Relaxed structures: ScI3

Sheets with different numbers of (0001) layers were taken from layered ScI3, stacked as in the bulk. Each sheet stands free in vacuum, and its atoms and in-plane lattice relaxed.

ScI3 (R-3), relaxed in HSE06+D3 (VASP):
{"group": "R-3", "cell": {"a": 7.244, "c": 21.183}, "sites": [["I", "18f", 0.0004, 0.6478, 0.4212], ["Sc", "6c", 0, 0, 0.1665]]}

ScI3 (R-3), relaxed in rVV10 (our DFT code):
{"group": "R-3", "cell": {"a": 7.2, "c": 20.236}, "sites": [["I", "18f", 0.0008, 0.658, 0.4166], ["Sc", "6c", 0, 0, 0.1664]]}

ScI3 (R-3), relaxed in r2SCAN+D3(BJ)-ATM+SOC (our DFT code):
{"group": "R-3", "cell": {"a": 7.206, "c": 20.612}, "sites": [["I", "18f", 0.0007, 0.3478, 0.4189], ["Sc", "6c", 0, 0, 0.1664]]}

A sheet of ScI3 (R-3), 1 layer, relaxed in HSE06+D3 (VASP):
8
Lattice="7.2645 0 0 -3.6322 6.2912 0 0 0 16.3738" pbc="T T F"
I 1.058 2.097 6.512
I -2.345 4.326 6.512
I 1.287 6.159 6.512
Sc 0 0 8.187
Sc 0 4.194 8.187
I -1.058 2.097 9.862
I 2.345 4.326 9.862
I -1.287 6.159 9.862

A sheet of ScI3 (R-3), 1 layer, relaxed in rVV10 (our DFT code):
8
Lattice="7.2163 0 0 -3.6082 6.2495 0 0 0 16.3738" pbc="T T F"
I 1.119 2.083 6.495
I -2.364 4.239 6.495
I 1.244 6.177 6.495
Sc 0 0 8.187
Sc 0 4.166 8.187
I -1.119 2.083 9.879
I 2.364 4.239 9.879
I -1.244 6.177 9.879

A sheet of ScI3 (R-3), 1 layer, relaxed in r2SCAN+D3(BJ) (our DFT code):
8
Lattice="7.2206 0 0 -3.6103 6.2532 0 0 0 16.3738" pbc="T T F"
I 1.088 2.084 6.512
I -2.349 4.269 6.512
I 1.261 6.153 6.512
Sc 0 0 8.187
Sc 0 4.169 8.187
I -1.088 2.084 9.861
I 2.349 4.269 9.861
I -1.261 6.153 9.861

A sheet of ScI3 (R-3), 1 layer, relaxed in r2SCAN+D3(BJ)-ATM+SOC (our DFT code):
8
Lattice="7.2259 0 0 -3.6129 6.2578 0 0 0 16.3738" pbc="T T F"
I 1.089 2.086 6.513
I -2.351 4.272 6.513
I 1.262 6.158 6.513
Sc 0 0 8.187
Sc 0 4.172 8.187
I -1.089 2.086 9.861
I 2.351 4.272 9.861
I -1.262 6.158 9.861

A sheet of ScI3 (R-3), 2 layers, relaxed in HSE06+D3 (VASP):
16
Lattice="7.2588 0 0 -3.6294 6.2863 0 0 0 23.1179" pbc="T T F"
I 1.057 2.097 6.359
I -2.342 4.322 6.359
I 1.285 6.154 6.359
Sc 0 0 8.032
Sc 0 4.191 8.036
I -1.065 2.094 9.703
I 2.349 4.317 9.703
I -1.284 6.162 9.703
I 4.695 0.002 13.415
I 1.284 2.22 13.415
I 4.91 4.065 13.415
Sc 3.629 2.095 15.086
Sc 0 4.191 15.082
I -1.285 2.228 16.759
I 2.342 4.059 16.759
I -1.057 6.285 16.759

A sheet of ScI3 (R-3), 2 layers, relaxed in rVV10 (our DFT code):
16
Lattice="7.2076 0 0 -3.6038 6.242 0 0 0 23.1179" pbc="T T F"
I 1.122 2.083 6.485
I -2.361 4.229 6.485
I 1.239 6.172 6.485
Sc 0 0 8.174
Sc 0 4.161 8.181
I -1.131 2.077 9.866
I 2.37 4.224 9.866
I -1.239 6.183 9.866
I 4.735 0.003 13.252
I 1.239 2.14 13.252
I 4.837 4.099 13.252
Sc 3.604 2.081 14.944
Sc 0 4.161 14.937
I -1.239 2.15 16.633
I 2.361 4.093 16.633
I -1.122 6.24 16.633

A sheet of ScI3 (R-3), 2 layers, relaxed in r2SCAN+D3(BJ) (our DFT code):
16
Lattice="7.2055 0 0 -3.6027 6.2401 0 0 0 23.1179" pbc="T T F"
I 1.09 2.082 6.466
I -2.345 4.256 6.466
I 1.255 6.143 6.466
Sc 0 0 8.138
Sc 0 4.16 8.144
I -1.099 2.077 9.81
I 2.353 4.25 9.81
I -1.254 6.153 9.81
I 4.702 0.003 13.308
I 1.254 2.167 13.308
I 4.852 4.07 13.308
Sc 3.603 2.08 14.98
Sc 0 4.16 14.974
I -1.255 2.177 16.652
I 2.345 4.065 16.652
I -1.09 6.239 16.652

A sheet of ScI3 (R-3), 2 layers, relaxed in r2SCAN+D3(BJ)-ATM+SOC (our DFT code):
16
Lattice="7.2158 0 0 -3.6079 6.2491 0 0 0 23.1179" pbc="T T F"
I 1.09 2.085 6.443
I -2.347 4.263 6.443
I 1.258 6.15 6.443
Sc 0 0 8.116
Sc 0 4.166 8.121
I -1.098 2.08 9.789
I 2.355 4.258 9.789
I -1.257 6.16 9.789
I 4.706 0.003 13.329
I 1.257 2.172 13.329
I 4.861 4.074 13.329
Sc 3.608 2.083 15.002
Sc 0 4.166 14.997
I -1.258 2.182 16.675
I 2.347 4.069 16.675
I -1.09 6.248 16.675

A sheet of ScI3 (R-3), 3 layers, relaxed in HSE06+D3 (VASP):
24
Lattice="7.2638 0 0 -3.6319 6.2907 0 0 0 29.8621" pbc="T T F"
I 1.055 2.098 6.232
I -2.342 4.328 6.232
I 1.288 6.155 6.232
Sc 0 0 7.905
Sc 0 4.194 7.908
I -1.062 2.095 9.574
I 2.349 4.323 9.574
I -1.286 6.163 9.574
I 4.695 0.003 13.265
I 1.287 2.223 13.265
I 4.914 4.064 13.265
Sc 3.632 2.097 14.935
Sc 0 4.194 14.927
I -1.282 2.226 16.597
I 2.345 4.067 16.597
I -1.063 6.288 16.597
I 4.918 0.128 20.288
I 1.283 1.967 20.288
I 4.694 4.196 20.288
Sc 0 0 21.958
Sc 3.632 2.097 21.954
I 2.344 0.136 23.631
I 5.974 1.962 23.631
I 2.577 4.193 23.631

A sheet of ScI3 (R-3), 3 layers, relaxed in rVV10 (our DFT code):
24
Lattice="7.2046 0 0 -3.6023 6.2394 0 0 0 29.8621" pbc="T T F"
I 1.122 2.082 6.477
I -2.361 4.227 6.477
I 1.238 6.17 6.477
Sc 0 0 8.166
Sc 0 4.16 8.172
I -1.131 2.077 9.859
I 2.37 4.221 9.859
I -1.238 6.181 9.859
I 4.735 0.005 13.243
I 1.239 2.136 13.243
I 4.833 4.098 13.243
Sc 3.602 2.08 14.937
Sc 0 4.16 14.925
I -1.23 2.141 16.619
I 2.363 4.103 16.619
I -1.133 6.234 16.619
I 4.841 0.059 20.003
I 1.233 2.018 20.003
I 4.734 4.163 20.003
Sc 0 0 21.696
Sc 3.602 2.08 21.69
I 2.364 0.069 23.385
I 5.963 2.013 23.385
I 2.48 4.158 23.385

A sheet of ScI3 (R-3), 3 layers, relaxed in r2SCAN+D3(BJ) (our DFT code):
24
Lattice="7.2025 0 0 -3.6012 6.2375 0 0 0 29.8621" pbc="T T F"
I 1.091 2.081 6.452
I -2.344 4.253 6.452
I 1.254 6.142 6.452
Sc 0 0 8.124
Sc 0 4.158 8.13
I -1.1 2.076 9.794
I 2.354 4.246 9.794
I -1.253 6.153 9.794
I 4.703 0.005 13.266
I 1.254 2.162 13.266
I 4.847 4.07 13.266
Sc 3.601 2.079 14.937
Sc 0 4.158 14.925
I -1.246 2.167 16.596
I 2.347 4.075 16.596
I -1.101 6.233 16.596
I 4.854 0.085 20.068
I 1.248 1.991 20.068
I 4.702 4.161 20.068
Sc 0 0 21.738
Sc 3.601 2.079 21.732
I 2.347 0.096 23.41
I 5.946 1.985 23.41
I 2.511 4.157 23.41

A sheet of ScI3 (R-3), 3 layers, relaxed in r2SCAN+D3(BJ)-ATM+SOC (our DFT code):
24
Lattice="7.2123 0 0 -3.6061 6.246 0 0 0 29.8621" pbc="T T F"
I 1.09 2.083 6.378
I -2.347 4.26 6.378
I 1.257 6.148 6.378
Sc 0 0 8.052
Sc 0 4.164 8.057
I -1.099 2.079 9.725
I 2.355 4.255 9.725
I -1.256 6.158 9.725
I 4.704 0.004 13.26
I 1.258 2.17 13.26
I 4.856 4.072 13.26
Sc 3.606 2.082 14.936
Sc 0 4.164 14.926
I -1.25 2.174 16.602
I 2.349 4.076 16.602
I -1.098 6.242 16.602
I 4.862 0.088 20.137
I 1.251 1.991 20.137
I 4.705 4.167 20.137
Sc 0 0 21.81
Sc 3.606 2.082 21.805
I 2.35 0.098 23.484
I 5.953 1.986 23.484
I 2.516 4.163 23.484

A sheet of ScI3 (R-3), 4 layers, relaxed in HSE06+D3 (VASP):
32
Lattice="7.263 0 0 -3.6315 6.29 0 0 0 36.6063" pbc="T T F"
I 1.055 2.098 6.073
I -2.342 4.327 6.073
I 1.287 6.155 6.073
Sc 0 0 7.746
Sc 0 4.193 7.75
I -1.061 2.095 9.417
I 2.348 4.323 9.417
I -1.287 6.162 9.417
I 4.694 0.003 13.134
I 1.287 2.223 13.134
I 4.914 4.064 13.134
Sc 3.632 2.097 14.806
Sc 0 4.193 14.798
I -1.281 2.225 16.468
I 2.345 4.068 16.468
I -1.064 6.287 16.468
I 4.918 0.126 20.138
I 1.281 1.968 20.138
I 4.695 4.196 20.138
Sc 0 0 21.809
Sc 3.632 2.097 21.801
I 2.349 0.13 23.472
I 5.976 1.97 23.472
I 2.569 4.19 23.472
I 1.061 2.098 27.189
I -2.345 4.322 27.189
I 1.284 6.16 27.189
Sc 0 0 28.856
Sc 0 4.193 28.86
I -1.055 2.096 30.534
I 2.344 4.328 30.534
I -1.289 6.156 30.534

A sheet of ScI3 (R-3), 4 layers, relaxed in rVV10 (our DFT code):
32
Lattice="7.2034 0 0 -3.6017 6.2383 0 0 0 36.6063" pbc="T T F"
I 1.122 2.081 6.472
I -2.36 4.226 6.472
I 1.238 6.17 6.472
Sc 0 0 8.162
Sc 0 4.159 8.168
I -1.131 2.076 9.854
I 2.369 4.22 9.854
I -1.238 6.18 9.854
I 4.735 0.005 13.238
I 1.239 2.135 13.238
I 4.832 4.098 13.238
Sc 3.602 2.079 14.931
Sc 0 4.159 14.92
I -1.23 2.14 16.613
I 2.363 4.103 16.613
I -1.133 6.233 16.613
I 4.84 0.056 19.993
I 1.23 2.019 19.993
I 4.735 4.164 19.993
Sc 0 0 21.687
Sc 3.602 2.079 21.675
I 2.372 0.061 23.369
I 5.965 2.024 23.369
I 2.469 4.154 23.369
I 1.132 2.083 26.752
I -2.364 4.217 26.752
I 1.232 6.177 26.752
Sc 0 0 28.438
Sc 0 4.159 28.444
I -1.122 2.078 30.134
I 2.364 4.227 30.134
I -1.241 6.171 30.134

A sheet of ScI3 (R-3), 4 layers, relaxed in r2SCAN+D3(BJ) (our DFT code):
32
Lattice="7.2017 0 0 -3.6009 6.2369 0 0 0 36.6063" pbc="T T F"
I 1.091 2.081 6.448
I -2.344 4.252 6.448
I 1.253 6.141 6.448
Sc 0 0 8.12
Sc 0 4.158 8.126
I -1.101 2.076 9.79
I 2.354 4.245 9.79
I -1.253 6.152 9.79
I 4.703 0.005 13.254
I 1.254 2.161 13.254
I 4.846 4.071 13.254
Sc 3.601 2.079 14.924
Sc 0 4.158 14.912
I -1.245 2.166 16.582
I 2.347 4.076 16.582
I -1.103 6.232 16.582
I 4.854 0.082 20.025
I 1.245 1.992 20.025
I 4.704 4.163 20.025
Sc 0 0 21.694
Sc 3.601 2.079 21.682
I 2.356 0.087 23.353
I 5.948 1.997 23.353
I 2.498 4.153 23.353
I 1.101 2.082 26.816
I -2.348 4.242 26.816
I 1.247 6.149 26.816
Sc 0 0 28.48
Sc 0 4.158 28.486
I -1.091 2.077 30.158
I 2.347 4.253 30.158
I -1.256 6.143 30.158

A sheet of ScI3 (R-3), 4 layers, relaxed in r2SCAN+D3(BJ)-ATM+SOC (our DFT code):
32
Lattice="7.211 0 0 -3.6055 6.2449 0 0 0 36.6063" pbc="T T F"
I 1.09 2.083 6.314
I -2.347 4.259 6.314
I 1.256 6.148 6.314
Sc 0 0 7.988
Sc 0 4.163 7.993
I -1.099 2.079 9.661
I 2.354 4.254 9.661
I -1.256 6.157 9.661
I 4.704 0.004 13.194
I 1.257 2.169 13.194
I 4.855 4.071 13.194
Sc 3.605 2.082 14.87
Sc 0 4.163 14.86
I -1.25 2.174 16.536
I 2.348 4.075 16.536
I -1.098 6.241 16.536
I 4.863 0.088 20.07
I 1.25 1.99 20.07
I 4.704 4.167 20.07
Sc 0 0 21.746
Sc 3.605 2.082 21.736
I 2.355 0.092 23.412
I 5.954 1.994 23.412
I 2.507 4.159 23.412
I 1.099 2.084 26.945
I -2.35 4.251 26.945
I 1.251 6.154 26.945
Sc 0 0 28.613
Sc 0 4.163 28.619
I -1.09 2.08 30.293
I 2.349 4.261 30.293
I -1.259 6.149 30.293
